Relaxed structures from a DFT study of a free-standing 1.25 nm diameter [110] nanowire of NbP (I41md); 36 atoms per repeat

They can include metastable forms, forms that only their symmetry keeps from distorting, and reference structures, such as a clean host or a free molecule. Many lattices were held, and may come from another functional.

A wire (18 Nb and 18 P atoms), relaxed in PBEsol:
36
Lattice="4.7377 0 0 0 23.7 0 0 -11.85 20.5248" pbc="T F F"
P 3.534 4.174 5.572
P 1.176 6.54 5.588
P 1.14 1.342 6.408
P 3.574 9.328 6.354
Nb 1.166 4.138 6.509
Nb 3.564 6.594 6.517
Nb 3.534 1.988 6.617
Nb 1.185 8.739 6.559
P 2.316 0.582 8.375
P 4.708 3.131 8.429
P 2.362 5.348 8.352
P 0.013 7.655 8.43
P 2.396 10.101 8.371
Nb 4.734 0.844 9.106
Nb 2.365 3.005 9.312
Nb 4.731 5.374 9.346
Nb 2.374 7.694 9.292
Nb 0.04 9.971 9.306
P 3.633 1.631 11.196
P 1.134 4.173 11.192
P 3.518 6.482 11.207
P 1.172 8.806 11.173
P 3.696 11.285 11.155
Nb 1.173 1.937 12.037
Nb 3.495 4.115 12.125
Nb 1.147 6.499 12.12
Nb 3.565 8.865 12.058
Nb 1.38 10.998 12.129
P 2.396 7.626 13.991
P 4.566 10.233 14.012
P 4.703 5.407 14.107
P 2.486 2.703 14.233
Nb 0.117 2.994 14.284
Nb 2.198 9.982 14.544
Nb 2.337 5.193 14.731
Nb 0.022 7.823 14.707

A wire (18 Nb and 18 P atoms), relaxed in r2SCAN:
36
Lattice="4.7377 0 0 0 23.7 0 0 -11.85 20.5248" pbc="T F F"
P 3.671 4.187 5.534
P 1.304 6.553 5.527
P 3.696 9.382 6.227
P 1.297 1.362 6.299
Nb 1.303 4.16 6.534
Nb 3.698 6.601 6.516
Nb 1.304 8.752 6.498
Nb 3.678 2.013 6.599
P 2.348 0.636 8.318
P 2.531 10.122 8.267
P 2.482 5.393 8.401
P 0.148 7.686 8.424
P 0.069 3.164 8.462
Nb 0.016 0.874 9.173
Nb 0.166 10.051 9.207
Nb 2.517 7.762 9.344
Nb 2.451 3.046 9.358
Nb 0.108 5.431 9.434
P 3.78 11.545 10.911
P 1.321 8.982 11.15
P 3.678 1.618 11.287
P 1.285 4.263 11.288
P 3.674 6.622 11.376
Nb 1.37 11.342 11.815
Nb 3.711 9.124 11.9
Nb 1.227 1.977 12.084
Nb 3.632 4.125 12.217
Nb 1.318 6.619 12.336
Nb 1.318 9.503 13.748
P 0.106 5.211 14.227
Nb 3.783 7.546 14.16
P 2.595 2.485 14.287
P 3.705 10.149 14.277
Nb 0.216 2.788 14.43
Nb 2.473 4.963 14.861
P 1.456 7.264 14.973

A wire (18 Nb and 18 P atoms, net moment 1.1 μB), relaxed in r2SCAN:
36
Lattice="4.7377 0 0 0 23.7 0 0 -11.85 20.5248" pbc="T F F"
P 3.672 4.173 5.534
P 1.303 6.555 5.528
P 3.694 9.38 6.23
P 1.3 1.325 6.354
Nb 1.304 4.169 6.535
Nb 3.696 6.601 6.511
Nb 1.299 8.759 6.497
Nb 3.681 2.008 6.63
P 2.519 10.132 8.27
P 2.384 0.588 8.37
P 2.486 5.402 8.402
P 0.14 7.691 8.421
P 0.081 3.194 8.464
Nb 0.061 0.882 9.104
Nb 0.156 10.055 9.211
Nb 2.509 7.769 9.342
Nb 2.46 3.052 9.36
Nb 0.113 5.441 9.441
P 3.772 11.547 10.918
P 3.672 1.613 11.242
P 1.31 8.981 11.151
P 1.292 4.258 11.286
P 3.665 6.622 11.376
Nb 1.361 11.34 11.824
Nb 3.701 9.121 11.902
Nb 1.222 1.965 12.069
Nb 3.637 4.12 12.211
Nb 1.307 6.62 12.33
Nb 1.309 9.497 13.754
P 2.615 2.5 14.224
P 0.099 5.223 14.22
Nb 3.77 7.544 14.166
P 3.697 10.147 14.278
Nb 0.236 2.811 14.445
Nb 2.468 4.956 14.87
P 1.444 7.257 14.976
